Relaxed structures: CuInSiS4

Biaxial strain was applied to CuInSiS4 in the (001) plane. Positive strain is tensile. The atoms and the rest of the lattice relaxed, so that the only stress is the imposed one.

CuInSiS4 (I-4), relaxed in r2SCAN+D4 (our DFT code):
{"group": "I-4", "cell": {"a": 5.555, "c": 9.719}, "sites": [["Cu", "2a", 0, 0, 0], ["In", "2b", 0, 0, 0.5], ["S", "8g", 0.2185, 0.2523, 0.8616], ["Si", "2d", 0, 0.5, 0.75]]}

CuInSiS4 (I-4), relaxed in vdW-DF-cx (SIESTA):
{"group": "I-4", "cell": {"a": 5.519, "c": 9.841}, "sites": [["Cu", "2a", 0, 0, 0], ["In", "2b", 0, 0, 0.5], ["S", "8g", 0.2269, 0.2421, 0.8575], ["Si", "2d", 0, 0.5, 0.75]]}

CuInSiS4 (I-4), -1% biaxial strain in the (001) plane, relaxed in r2SCAN (our DFT code):
{"group": "I-4", "cell": {"a": 5.54, "c": 9.864}, "sites": [["Cu", "2a", 0, 0, 0], ["In", "2b", 0, 0, 0.5], ["S", "8g", 0.2181, 0.2528, 0.862], ["Si", "2d", 0, 0.5, 0.75]]}

CuInSiS4 (I-4), -1% biaxial strain in the (001) plane, relaxed in PBEsol (our DFT code):
{"group": "I-4", "cell": {"a": 5.477, "c": 9.801}, "sites": [["Cu", "2a", 0, 0, 0], ["In", "2b", 0, 0, 0.5], ["S", "8g", 0.2212, 0.2459, 0.8606], ["Si", "2d", 0, 0.5, 0.75]]}

CuInSiS4 (I-4), -1% biaxial strain in the (001) plane, relaxed in r2SCAN+D4 (our DFT code):
{"group": "I-4", "cell": {"a": 5.5, "c": 9.84}, "sites": [["Cu", "2a", 0, 0, 0], ["In", "2b", 0, 0, 0.5], ["S", "8g", 0.22, 0.2504, 0.8611], ["Si", "2d", 0, 0.5, 0.75]]}

CuInSiS4 (I-4), -1% biaxial strain in the (001) plane, relaxed in vdW-DF-cx (SIESTA):
{"group": "I-4", "cell": {"a": 5.464, "c": 9.967}, "sites": [["Cu", "2a", 0, 0, 0], ["In", "2b", 0, 0, 0.5], ["S", "8g", 0.2284, 0.2403, 0.8572], ["Si", "2d", 0, 0.5, 0.75]]}

CuInSiS4 (I-4), -0.5% biaxial strain in the (001) plane, relaxed in r2SCAN (our DFT code):
{"group": "I-4", "cell": {"a": 5.568, "c": 9.804}, "sites": [["Cu", "2a", 0, 0, 0], ["In", "2b", 0, 0, 0.5], ["S", "8g", 0.2174, 0.2538, 0.8623], ["Si", "2d", 0, 0.5, 0.75]]}

CuInSiS4 (I-4), -0.5% biaxial strain in the (001) plane, relaxed in PBEsol (our DFT code):
{"group": "I-4", "cell": {"a": 5.505, "c": 9.742}, "sites": [["Cu", "2a", 0, 0, 0], ["In", "2b", 0, 0, 0.5], ["S", "8g", 0.2204, 0.2469, 0.8608], ["Si", "2d", 0, 0.5, 0.75]]}

CuInSiS4 (I-4), -0.5% biaxial strain in the (001) plane, relaxed in r2SCAN+D4 (our DFT code):
{"group": "I-4", "cell": {"a": 5.528, "c": 9.779}, "sites": [["Cu", "2a", 0, 0, 0], ["In", "2b", 0, 0, 0.5], ["S", "8g", 0.2192, 0.2514, 0.8614], ["Si", "2d", 0, 0.5, 0.75]]}

CuInSiS4 (I-4), -0.5% biaxial strain in the (001) plane, relaxed in vdW-DF-cx (SIESTA):
{"group": "I-4", "cell": {"a": 5.492, "c": 9.904}, "sites": [["Cu", "2a", 0, 0, 0], ["In", "2b", 0, 0, 0.5], ["S", "8g", 0.2276, 0.2412, 0.8573], ["Si", "2d", 0, 0.5, 0.75]]}

CuInSiS4 (I-4), +0.5% biaxial strain in the (001) plane, relaxed in r2SCAN (our DFT code):
{"group": "I-4", "cell": {"a": 5.624, "c": 9.685}, "sites": [["Cu", "2a", 0, 0, 0], ["In", "2b", 0, 0, 0.5], ["S", "8g", 0.2159, 0.2557, 0.8629], ["Si", "2d", 0, 0.5, 0.75]]}

CuInSiS4 (I-4), +0.5% biaxial strain in the (001) plane, relaxed in PBEsol (our DFT code):
{"group": "I-4", "cell": {"a": 5.56, "c": 9.622}, "sites": [["Cu", "2a", 0, 0, 0], ["In", "2b", 0, 0, 0.5], ["S", "8g", 0.2188, 0.2488, 0.8613], ["Si", "2d", 0, 0.5, 0.75]]}

CuInSiS4 (I-4), +0.5% biaxial strain in the (001) plane, relaxed in r2SCAN+D4 (our DFT code):
{"group": "I-4", "cell": {"a": 5.583, "c": 9.656}, "sites": [["Cu", "2a", 0, 0, 0], ["In", "2b", 0, 0, 0.5], ["S", "8g", 0.2178, 0.2533, 0.8619], ["Si", "2d", 0, 0.5, 0.75]]}

CuInSiS4 (I-4), +0.5% biaxial strain in the (001) plane, relaxed in vdW-DF-cx (SIESTA):
{"group": "I-4", "cell": {"a": 5.547, "c": 9.778}, "sites": [["Cu", "2a", 0, 0, 0], ["In", "2b", 0, 0, 0.5], ["S", "8g", 0.2261, 0.2431, 0.8576], ["Si", "2d", 0, 0.5, 0.75]]}

CuInSiS4 (I-4), +1% biaxial strain in the (001) plane, relaxed in r2SCAN (our DFT code):
{"group": "I-4", "cell": {"a": 5.652, "c": 9.624}, "sites": [["Cu", "2a", 0, 0, 0], ["In", "2b", 0, 0, 0.5], ["S", "8g", 0.2152, 0.2567, 0.8632], ["Si", "2d", 0, 0.5, 0.75]]}

CuInSiS4 (I-4), +1% biaxial strain in the (001) plane, relaxed in PBEsol (our DFT code):
{"group": "I-4", "cell": {"a": 5.588, "c": 9.561}, "sites": [["Cu", "2a", 0, 0, 0], ["In", "2b", 0, 0, 0.5], ["S", "8g", 0.218, 0.2498, 0.8616], ["Si", "2d", 0, 0.5, 0.75]]}

CuInSiS4 (I-4), +1% biaxial strain in the (001) plane, relaxed in r2SCAN+D4 (our DFT code):
{"group": "I-4", "cell": {"a": 5.611, "c": 9.594}, "sites": [["Cu", "2a", 0, 0, 0], ["In", "2b", 0, 0, 0.5], ["S", "8g", 0.217, 0.2542, 0.8622], ["Si", "2d", 0, 0.5, 0.75]]}

CuInSiS4 (I-4), +1% biaxial strain in the (001) plane, relaxed in vdW-DF-cx (SIESTA):
{"group": "I-4", "cell": {"a": 5.575, "c": 9.712}, "sites": [["Cu", "2a", 0, 0, 0], ["In", "2b", 0, 0, 0.5], ["S", "8g", 0.2254, 0.244, 0.8577], ["Si", "2d", 0, 0.5, 0.75]]}

CuInSiS4 (I-4), +1% biaxial strain in the (001) plane, other dimensions held, relaxed in r2SCAN (our DFT code):
{"group": "I-4", "cell": {"a": 5.652, "c": 9.745}, "sites": [["Cu", "2a", 0, 0, 0], ["In", "2b", 0, 0, 0.5], ["S", "8g", 0.2144, 0.2577, 0.8637], ["Si", "2d", 0, 0.5, 0.75]]}

CuInSiS4 (I-4), +1% biaxial strain in the (001) plane, other dimensions held, relaxed in PBEsol (our DFT code):
{"group": "I-4", "cell": {"a": 5.588, "c": 9.682}, "sites": [["Cu", "2a", 0, 0, 0], ["In", "2b", 0, 0, 0.5], ["S", "8g", 0.2171, 0.2509, 0.8623], ["Si", "2d", 0, 0.5, 0.75]]}

CuInSiS4 (I-4), +1% biaxial strain in the (001) plane, other dimensions held, relaxed in r2SCAN+D4 (our DFT code):
{"group": "I-4", "cell": {"a": 5.611, "c": 9.718}, "sites": [["Cu", "2a", 0, 0, 0], ["In", "2b", 0, 0, 0.5], ["S", "8g", 0.2163, 0.2553, 0.8627], ["Si", "2d", 0, 0.5, 0.75]]}

CuInSiS4 (I-4), +1% biaxial strain in the (001) plane, other dimensions held, relaxed in vdW-DF-cx (SIESTA):
{"group": "I-4", "cell": {"a": 5.575, "c": 9.843}, "sites": [["Cu", "2a", 0, 0, 0], ["In", "2b", 0, 0, 0.5], ["S", "8g", 0.2245, 0.245, 0.8584], ["Si", "2d", 0, 0.5, 0.75]]}
